Relaxed structures: R-3c LaCuO3(11-20) on I41/amd MoB(001)

2 cells of LaCuO3(11-20) on 9 of MoB(001), with [1-102] along [010]; the film is strained by +4.9% and +0.2% in the plane and −1.9% along its normal. The learned potential PET-MAD placed the film on the substrate, for up to three pairs of terminations. DFT then relaxed up to 6 Å on each side of the interface, with the rest of the substrate held and the rest of the film rigid, and the same atoms of each slab alone.

The interface (54 B, 20 Cu, 20 La, 54 Mo and 60 O atoms), relaxed in r2SCAN+rVV10:
208
Lattice="-9.3451 0 0 -3.115 -9.3451 0 0 0 40.32" pbc="T T F"
B -10.902 -9.341 7.423
B -7.787 -9.341 7.423
B -4.672 -9.341 7.423
B -10.902 -6.226 7.423
B -7.787 -6.226 7.423
B -4.672 -6.226 7.423
B -7.787 -3.111 7.423
B -4.672 -3.111 7.423
B -1.557 -3.111 7.423
Mo -9.345 -7.786 7.752
Mo -6.23 -7.786 7.752
Mo -3.115 -7.786 7.752
Mo -9.345 -4.671 7.752
Mo -6.231 -4.671 7.752
Mo -3.115 -4.671 7.752
Mo -9.345 -1.556 7.752
Mo -6.231 -1.556 7.752
Mo -3.115 -1.556 7.752
Mo -10.903 -6.23 9.653
Mo -7.788 -6.23 9.653
Mo -4.673 -6.23 9.653
Mo -7.788 -3.115 9.653
Mo -4.673 -3.115 9.653
Mo -1.558 -3.115 9.653
Mo -7.788 0 9.653
Mo -4.673 0 9.653
Mo -1.558 0 9.653
B -9.347 -7.788 10.284
B -6.232 -7.788 10.284
B -3.117 -7.788 10.284
B -9.347 -4.673 10.284
B -6.232 -4.673 10.284
B -3.117 -4.673 10.284
B -9.347 -1.558 10.284
B -6.232 -1.558 10.284
B -3.117 -1.558 10.284
B -10.904 -7.787 11.356
B -7.789 -7.787 11.356
B -4.674 -7.787 11.356
B -7.789 -4.672 11.356
B -4.674 -4.672 11.356
B -1.559 -4.672 11.356
B -7.789 -1.557 11.356
B -4.674 -1.557 11.356
B -1.559 -1.557 11.356
Mo -9.346 -9.343 12.056
Mo -6.231 -9.343 12.056
Mo -3.116 -9.343 12.056
Mo -9.346 -6.228 12.056
Mo -6.231 -6.228 12.056
Mo -3.116 -6.228 12.056
Mo -9.346 -3.113 12.056
Mo -6.231 -3.113 12.056
Mo -3.116 -3.113 12.056
Mo -10.89 -7.773 13.831
Mo -7.791 -7.794 13.835
Mo -4.679 -7.787 13.816
Mo -10.899 -4.699 13.824
Mo -7.791 -4.673 13.84
Mo -4.676 -4.673 13.81
Mo -7.776 -1.572 13.826
Mo -1.561 -1.55 13.8
Mo -4.683 -1.542 13.837
B -6.238 -9.343 14.549
B -3.12 -9.342 14.514
B -6.235 -6.233 14.548
B -9.335 -3.114 14.537
B -3.137 -3.116 14.519
B -9.333 -9.34 14.569
B -9.341 -6.239 14.576
B -3.109 -6.237 14.564
B -6.225 -3.123 14.561
B -9.332 -7.784 15.617
B -6.224 -7.788 15.596
B -3.129 -7.792 15.569
B -9.36 -4.692 15.589
B -6.213 -4.684 15.592
B -3.127 -4.682 15.584
B -9.343 -1.555 15.566
B -6.232 -1.556 15.597
B -3.123 -1.551 15.571
Mo -10.922 -9.328 16.204
Mo -4.676 -6.235 16.241
Mo -1.578 -3.095 16.175
Mo -1.568 -0.003 16.224
Mo -7.771 -9.343 16.304
Mo -10.897 -6.238 16.337
Mo -7.76 -6.237 16.284
Mo -7.776 -3.147 16.312
Mo -4.664 -3.129 16.273
Mo -9.307 -4.635 17.998
Mo -9.344 -1.593 18.026
Mo -6.185 -1.546 18.031
Mo -9.356 -7.796 18.123
Mo -3.094 -4.69 18.067
Mo -6.149 -7.79 18.29
Mo -6.194 -4.674 18.346
B -1.52 -3.142 18.318
B -4.614 -6.243 18.436
Mo -3.03 -1.609 18.366
B -7.778 -0.057 18.37
B -1.494 -0.063 18.447
Mo -3.093 -7.89 18.461
B -7.791 -6.234 18.583
B -4.612 -3.135 18.564
B -7.744 -3.046 18.727
B -4.672 -0.013 18.679
B -10.817 -6.181 18.84
O -5.562 -0.074 19.74
O -8.638 -2.956 19.777
O -2.029 -5.427 19.874
O -6.024 -7.965 20.262
O -3.095 -7.894 20.358
O -6.093 -4.392 20.362
O -2.982 -1.538 20.363
Cu -4.648 -2.713 20.7
Cu -7.736 -4.949 21.048
Cu -10.851 -6.998 21.138
Cu -1.979 -0.056 21.191
La -4.564 -6.07 21.392
La -1.424 -3.497 21.379
La -7.689 -1.248 21.437
La -7.937 -7.911 21.547
O -9.31 -5.836 21.555
O -3.705 -3.863 22.096
O -0.861 -1.225 22.184
O -10.206 -8.474 22.32
O -5.587 -1.783 22.283
O -8.29 -3.334 22.463
O -5.068 -8.127 22.634
O -6.848 -5.899 22.562
O -2.428 -6.242 22.746
O -7.642 -8.54 23.742
O -1.391 -3.726 23.725
Cu -3.058 -4.769 23.868
La -6.15 -3.634 23.897
Cu -9.254 -2.455 23.89
Cu -6.194 -0.139 23.882
La -3.002 -8.29 23.99
Cu -6.117 -7.147 23.957
O -7.841 -1.121 24.035
La -9.35 -5.863 24.076
O -4.691 -5.772 24.097
La -3.059 -1.24 24.069
O -3.743 -3.322 25.022
O -9.978 -7.975 25.124
O -5.44 -8.51 25.192
O -8.497 -3.843 25.17
O -0.842 -1.533 25.282
O -5.382 -1.152 25.302
O -7.065 -6.233 25.361
O -2.259 -5.737 25.398
O -3.053 -8.293 26.36
O -6.168 -3.621 26.36
La -7.73 -8.287 26.572
Cu -10.845 -7.12 26.597
La -4.615 -5.95 26.624
Cu -7.729 -4.784 26.597
La -1.5 -3.614 26.572
Cu -4.615 -2.448 26.597
La -7.73 -1.278 26.624
Cu -1.499 -0.111 26.597
O -9.286 -5.954 26.833
O -3.056 -1.281 26.833
O -10.108 -8.561 27.78
O -5.346 -8.014 27.782
O -3.878 -3.889 27.78
O -8.461 -3.342 27.782
O -2.329 -6.211 28.007
O -5.444 -1.538 28.007
O -6.871 -5.651 28.143
O -0.641 -0.978 28.143
O -7.808 -8.15 29.068
O -1.578 -3.477 29.068
Cu -3.05 -4.773 29.227
Cu -6.165 -0.1 29.227
La -3.031 -8.268 29.288
Cu -6.175 -7.071 29.259
La -9.237 -6.009 29.348
La -6.146 -3.595 29.288
Cu -9.29 -2.398 29.259
La -3.007 -1.337 29.348
O -4.57 -5.965 29.475
O -7.685 -1.292 29.475
O -5.447 -8.435 30.308
O -8.562 -3.763 30.308
O -2.128 -5.756 30.464
O -5.243 -1.083 30.464
O -10.011 -8.127 30.766
O -3.781 -3.455 30.766
O -6.953 -6.077 30.965
O -0.722 -1.405 30.965
O -3.071 -8.221 31.77
O -6.186 -3.549 31.77
La -7.666 -8.44 31.899
La -4.558 -6.12 31.931
La -1.436 -3.768 31.899
La -7.673 -1.448 31.931
Cu -10.899 -6.969 31.991
O -9.265 -5.934 32.003
Cu -7.78 -4.695 31.983
Cu -4.669 -2.296 31.991
O -3.035 -1.261 32.003
Cu -1.55 -0.023 31.983
O -5.57 -8.017 32.902
O -8.685 -3.344 32.902
O -2.513 -5.671 32.972
O -5.628 -0.999 32.972

The strained slab of R-3c LaCuO3(11-20) alone (20 Cu, 20 La and 60 O atoms), relaxed in r2SCAN+rVV10:
100
Lattice="-9.3451 0 0 -3.115 -9.3451 0 0 0 25.92" pbc="T T F"
O -5.571 -7.98 6.57
O -2.528 -5.708 6.633
O -8.686 -3.307 6.57
O -5.643 -1.036 6.633
Cu -4.691 -9.304 7.545
Cu -10.938 -7.017 7.548
Cu -7.807 -4.631 7.545
Cu -4.708 -2.345 7.548
La -7.676 -8.446 7.589
O -2.963 -8.427 7.605
O -6.078 -3.755 7.605
La -1.447 -3.773 7.589
La -4.61 -6.04 7.661
O -9.408 -5.772 7.73
La -7.725 -1.367 7.661
O -3.178 -1.1 7.73
O -9.992 -8.261 8.591
O -3.762 -3.589 8.591
O -7.041 -5.901 8.736
O -0.811 -1.228 8.736
O -5.237 -8.064 9.077
O -8.352 -3.391 9.077
O -2.422 -6.116 9.225
O -5.537 -1.443 9.225
O -7.638 -8.45 10.096
O -1.408 -3.778 10.096
La -3.036 -8.343 10.212
La -9.273 -5.975 10.215
La -6.151 -3.67 10.212
La -3.043 -1.302 10.215
Cu -6.183 -7.138 10.318
Cu -3.076 -4.767 10.309
Cu -9.298 -2.465 10.319
Cu -6.191 -0.094 10.309
O -4.756 -5.762 10.443
O -7.872 -1.089 10.443
O -9.958 -8.021 11.42
O -3.728 -3.349 11.42
O -5.427 -8.533 11.564
O -8.542 -3.861 11.564
O -7.082 -6.247 11.707
O -0.852 -1.575 11.707
O -2.295 -5.804 11.816
O -5.41 -1.132 11.816
O -3.064 -8.327 12.712
O -6.179 -3.655 12.712
La -7.742 -8.321 12.925
La -1.511 -3.648 12.925
Cu -10.856 -7.154 12.95
La -4.626 -5.984 12.977
Cu -7.741 -4.817 12.95
Cu -4.626 -2.482 12.95
La -7.741 -1.312 12.977
Cu -1.511 -0.145 12.95
O -9.297 -5.987 13.186
O -3.067 -1.315 13.186
O -10.119 -8.595 14.133
O -5.357 -8.048 14.135
O -3.889 -3.923 14.133
O -8.472 -3.376 14.135
O -2.34 -6.245 14.36
O -5.455 -1.572 14.36
O -6.882 -5.685 14.496
O -0.652 -1.012 14.496
O -7.819 -8.184 15.42
O -1.589 -3.511 15.42
La -3.042 -8.302 15.641
Cu -6.186 -7.104 15.611
Cu -3.061 -4.807 15.58
La -6.157 -3.629 15.641
Cu -9.302 -2.432 15.611
Cu -6.176 -0.134 15.58
La -9.248 -6.043 15.701
La -3.018 -1.371 15.701
O -4.581 -5.998 15.828
O -7.696 -1.326 15.828
O -5.459 -8.47 16.661
O -8.574 -3.797 16.661
O -2.139 -5.79 16.817
O -5.254 -1.117 16.817
O -10.023 -8.161 17.119
O -3.793 -3.489 17.119
O -6.964 -6.111 17.318
O -0.734 -1.439 17.318
O -3.082 -8.255 18.123
O -6.197 -3.583 18.123
La -7.678 -8.474 18.252
Cu -10.91 -7.003 18.344
La -4.569 -6.154 18.284
Cu -7.791 -4.729 18.335
La -1.448 -3.801 18.252
Cu -4.68 -2.33 18.344
La -7.684 -1.481 18.284
Cu -1.561 -0.057 18.335
O -9.276 -5.968 18.356
O -3.046 -1.295 18.356
O -5.581 -8.05 19.255
O -2.524 -5.705 19.325
O -8.696 -3.378 19.255
O -5.639 -1.032 19.325

The interface (54 B, 20 Cu, 20 La, 54 Mo and 60 O atoms), relaxed in r2SCAN+rVV10:
208
Lattice="-9.3451 0 0 -3.115 -9.3451 0 0 0 40.32" pbc="T T F"
B -10.902 -9.341 7.455
B -7.787 -9.341 7.455
B -4.672 -9.341 7.455
B -10.902 -6.226 7.455
B -7.787 -6.226 7.455
B -4.672 -6.226 7.455
B -7.787 -3.111 7.455
B -4.672 -3.111 7.455
B -1.557 -3.111 7.455
Mo -9.345 -7.786 7.784
Mo -6.23 -7.786 7.784
Mo -3.115 -7.786 7.784
Mo -9.345 -4.671 7.784
Mo -6.231 -4.671 7.784
Mo -3.115 -4.671 7.784
Mo -9.345 -1.556 7.784
Mo -6.231 -1.556 7.784
Mo -3.115 -1.556 7.784
Mo -10.903 -6.23 9.685
Mo -7.788 -6.23 9.685
Mo -4.673 -6.23 9.685
Mo -7.788 -3.115 9.685
Mo -4.673 -3.115 9.685
Mo -1.558 -3.115 9.685
Mo -7.788 0 9.685
Mo -4.673 0 9.685
Mo -1.558 0 9.685
B -9.347 -7.788 10.316
B -6.232 -7.788 10.316
B -3.117 -7.788 10.316
B -9.347 -4.673 10.316
B -6.232 -4.673 10.316
B -3.117 -4.673 10.316
B -9.347 -1.558 10.316
B -6.232 -1.558 10.316
B -3.117 -1.558 10.316
B -10.904 -7.787 11.388
B -7.789 -7.787 11.388
B -4.674 -7.787 11.388
B -7.789 -4.672 11.388
B -4.674 -4.672 11.388
B -1.559 -4.672 11.388
B -7.789 -1.557 11.388
B -4.674 -1.557 11.388
B -1.559 -1.557 11.388
Mo -9.346 -9.343 12.088
Mo -6.231 -9.343 12.088
Mo -3.116 -9.343 12.088
Mo -9.346 -6.228 12.088
Mo -6.231 -6.228 12.088
Mo -3.116 -6.228 12.088
Mo -9.346 -3.113 12.088
Mo -6.231 -3.113 12.088
Mo -3.116 -3.113 12.088
Mo -10.911 -7.783 13.849
Mo -1.558 -4.665 13.847
Mo -7.793 -1.553 13.836
Mo -4.666 -1.557 13.841
Mo -7.776 -7.774 13.862
Mo -4.673 -7.779 13.886
Mo -7.785 -4.688 13.866
Mo -4.681 -4.69 13.869
Mo -1.567 -1.55 13.859
B -9.358 -9.342 14.549
B -6.224 -9.342 14.591
B -9.338 -6.229 14.589
B -6.231 -6.228 14.629
B -3.124 -6.224 14.593
B -9.358 -3.112 14.565
B -6.219 -3.11 14.566
B -3.117 -3.12 14.575
B -0.006 0 14.582
B -9.364 -7.787 15.61
B -6.224 -7.784 15.647
B -3.102 -7.797 15.629
B -9.342 -4.659 15.621
B -6.24 -4.659 15.643
B -3.106 -4.668 15.613
B -9.351 -1.556 15.595
B -6.223 -1.56 15.59
B -3.129 -1.566 15.616
Mo -7.792 -3.072 16.237
Mo -4.708 -0.003 16.23
Mo -10.892 -6.216 16.271
Mo -4.655 -3.131 16.293
Mo -1.555 -3.123 16.287
Mo -7.788 -0.014 16.27
Mo -1.565 -0.023 16.319
Mo -7.797 -6.228 16.36
Mo -4.652 -6.206 16.354
Mo -6.281 -7.816 18.104
Mo -3.108 -7.754 18.096
Mo -9.309 -4.657 18.097
Mo -6.227 -4.644 18.123
Mo -3.13 -1.543 18.076
Mo -9.357 -7.813 18.322
B -7.776 -3.086 18.392
Mo -6.252 -1.529 18.356
B -4.696 -0.017 18.387
B -10.933 -9.293 18.503
B -10.854 -6.199 18.455
Mo -3.061 -4.624 18.498
B -4.681 -3.1 18.532
Mo -9.296 -1.579 18.517
B -1.541 -3.121 18.554
B -4.672 -9.294 18.703
B -7.757 -6.265 18.806
B -4.81 -6.296 18.822
O -2.47 -0.099 19.741
O -3.811 -6.479 19.775
O -7.899 -5.286 19.77
O -6.324 -1.451 20.322
O -9.309 -7.847 20.388
O -9.282 -1.566 20.435
O -2.908 -4.119 20.547
Cu -1.389 -2.811 20.709
Cu -7.615 -7.134 21.117
Cu -4.595 -4.929 21.205
Cu -7.218 -0.027 21.234
La -7.54 -3.355 21.387
La -4.204 -1.455 21.419
La -10.684 -6.032 21.464
La -4.543 -8.167 21.58
O -6.02 -6.176 21.587
O -9.775 -3.931 22.115
O -11.457 -8.203 22.201
O -6.912 -8.664 22.309
O -5.179 -3.41 22.332
O -2.094 -1.699 22.514
O -3.632 -5.928 22.68
O -8.559 -6.405 22.751
O -7.146 -1.238 22.751
O -7.54 -3.839 23.748
O -4.487 -8.454 23.853
Cu -9.166 -4.88 23.887
Cu -6.075 -2.542 23.932
Cu -2.973 -0.22 23.918
La -9.15 -8.455 24.015
Cu -2.913 -7.21 23.96
La -6.15 -6.001 24.046
La -2.945 -3.764 24.003
O -4.566 -1.304 24.033
O -10.792 -5.901 24.083
La -9.261 -1.344 24.065
O -9.921 -3.441 25.047
O -11.508 -8.606 25.085
O -6.849 -8.111 25.118
O -5.25 -3.949 25.094
O -6.892 -1.64 25.44
O -2.192 -1.158 25.42
O -3.782 -6.265 25.456
O -8.393 -5.81 25.458
O -9.188 -8.386 26.38
O -2.958 -3.714 26.38
La -4.52 -8.38 26.593
Cu -7.635 -7.214 26.618
La -10.75 -6.044 26.645
Cu -4.519 -4.877 26.618
La -7.635 -3.707 26.593
Cu -1.405 -2.541 26.618
La -4.52 -1.371 26.645
Cu -7.634 -0.204 26.618
O -6.076 -6.047 26.854
O -9.191 -1.374 26.854
O -6.898 -8.655 27.8
O -11.48 -8.108 27.802
O -10.013 -3.982 27.8
O -5.25 -3.435 27.802
O -8.484 -6.337 28.16
O -3.763 -5.83 28.169
O -2.254 -1.664 28.16
O -6.878 -1.158 28.169
O -4.455 -8.544 29.14
O -7.57 -3.872 29.14
La -9.17 -8.397 29.308
Cu -2.975 -7.212 29.29
La -6.06 -6.042 29.34
Cu -9.198 -4.927 29.283
La -2.94 -3.724 29.308
Cu -6.09 -2.54 29.29
La -9.176 -1.37 29.34
Cu -2.967 -0.255 29.283
O -10.836 -5.947 29.491
O -4.606 -1.274 29.491
O -11.462 -8.507 30.328
O -6.755 -8.201 30.331
O -5.232 -3.835 30.328
O -9.869 -3.529 30.331
O -3.873 -6.299 30.994
O -8.549 -6.104 30.997
O -6.988 -1.626 30.994
O -2.319 -1.432 30.997
O -9.1 -8.646 31.827
O -2.87 -3.973 31.827
La -4.523 -8.51 31.922
La -7.638 -3.837 31.922
Cu -7.571 -7.403 31.991
La -10.819 -6.076 31.962
O -6.248 -5.9 32.005
Cu -4.627 -4.832 31.992
Cu -1.341 -2.731 31.991
La -4.589 -1.404 31.962
O -9.363 -1.227 32.005
Cu -7.742 -0.159 31.992
O -6.632 -8.719 32.918
O -11.673 -8.099 32.912
O -9.747 -4.046 32.918
O -5.443 -3.426 32.912

The strained slab of R-3c LaCuO3(11-20) alone (20 Cu, 20 La and 60 O atoms), relaxed in r2SCAN+rVV10:
100
Lattice="-9.3451 0 0 -3.115 -9.3451 0 0 0 25.6" pbc="T T F"
O -3.533 -6.383 6.505
O -8.563 -5.795 6.51
O -6.647 -1.712 6.505
O -2.331 -1.121 6.51
Cu -7.734 -7.181 7.423
Cu -4.465 -5.071 7.418
Cu -1.503 -2.509 7.423
Cu -7.581 -0.401 7.416
La -4.592 -8.429 7.471
O -9.338 -8.265 7.452
La -10.759 -6.185 7.498
La -7.706 -3.76 7.472
O -3.109 -3.589 7.452
La -4.529 -1.51 7.497
O -5.999 -6.295 7.591
O -9.113 -1.629 7.591
O -11.674 -8.461 8.432
O -5.442 -3.786 8.436
O -6.966 -8.628 8.45
O -10.083 -3.958 8.451
O -8.334 -6.153 9.102
O -3.666 -5.896 9.098
O -2.104 -1.479 9.102
O -6.783 -1.224 9.098
O -4.602 -8.269 9.986
O -7.717 -3.599 9.987
La -9.178 -8.384 10.062
La -6.045 -6.07 10.1
Cu -9.205 -4.881 10.149
La -2.949 -3.708 10.061
La -9.161 -1.398 10.099
Cu -2.974 -0.207 10.149
Cu -2.964 -7.268 10.152
O -10.683 -6.235 10.247
Cu -6.079 -2.595 10.152
O -4.454 -1.558 10.247
O -6.898 -8.172 11.248
O -10.014 -3.5 11.248
O -11.598 -8.679 11.263
O -5.367 -4.005 11.263
O -3.723 -6.282 11.694
O -8.41 -5.782 11.687
O -6.838 -1.61 11.694
O -2.18 -1.11 11.687
O -9.197 -8.4 12.548
O -2.967 -3.727 12.548
La -4.529 -8.393 12.761
Cu -7.644 -7.227 12.786
La -10.759 -6.057 12.813
Cu -4.528 -4.89 12.786
La -7.644 -3.72 12.761
Cu -1.414 -2.554 12.786
La -4.529 -1.384 12.813
Cu -7.643 -0.217 12.786
O -6.085 -6.06 13.022
O -9.2 -1.387 13.022
O -6.907 -8.668 13.969
O -11.49 -8.121 13.97
O -10.022 -3.995 13.969
O -5.26 -3.448 13.97
O -8.493 -6.35 14.329
O -3.772 -5.844 14.337
O -2.263 -1.677 14.329
O -6.887 -1.171 14.337
O -4.464 -8.557 15.309
O -7.579 -3.885 15.309
La -9.179 -8.41 15.477
Cu -2.984 -7.226 15.458
La -6.07 -6.056 15.509
Cu -9.207 -4.941 15.452
La -2.949 -3.738 15.477
Cu -6.099 -2.553 15.458
La -9.185 -1.383 15.509
Cu -2.977 -0.268 15.452
O -10.845 -5.96 15.66
O -4.615 -1.287 15.66
O -11.471 -8.52 16.496
O -6.764 -8.214 16.5
O -5.241 -3.848 16.496
O -9.879 -3.542 16.5
O -3.882 -6.312 17.163
O -8.558 -6.117 17.166
O -6.997 -1.639 17.163
O -2.328 -1.445 17.166
O -9.109 -8.659 17.995
O -2.879 -3.986 17.995
La -4.532 -8.523 18.09
La -10.828 -6.09 18.13
La -7.647 -3.851 18.09
La -4.598 -1.417 18.13
Cu -7.58 -7.416 18.159
O -6.257 -5.913 18.174
Cu -4.636 -4.845 18.16
Cu -1.35 -2.744 18.159
O -9.372 -1.24 18.174
Cu -7.751 -0.172 18.16
O -6.641 -8.732 19.087
O -11.682 -8.112 19.081
O -9.756 -4.059 19.087
O -5.452 -3.439 19.081
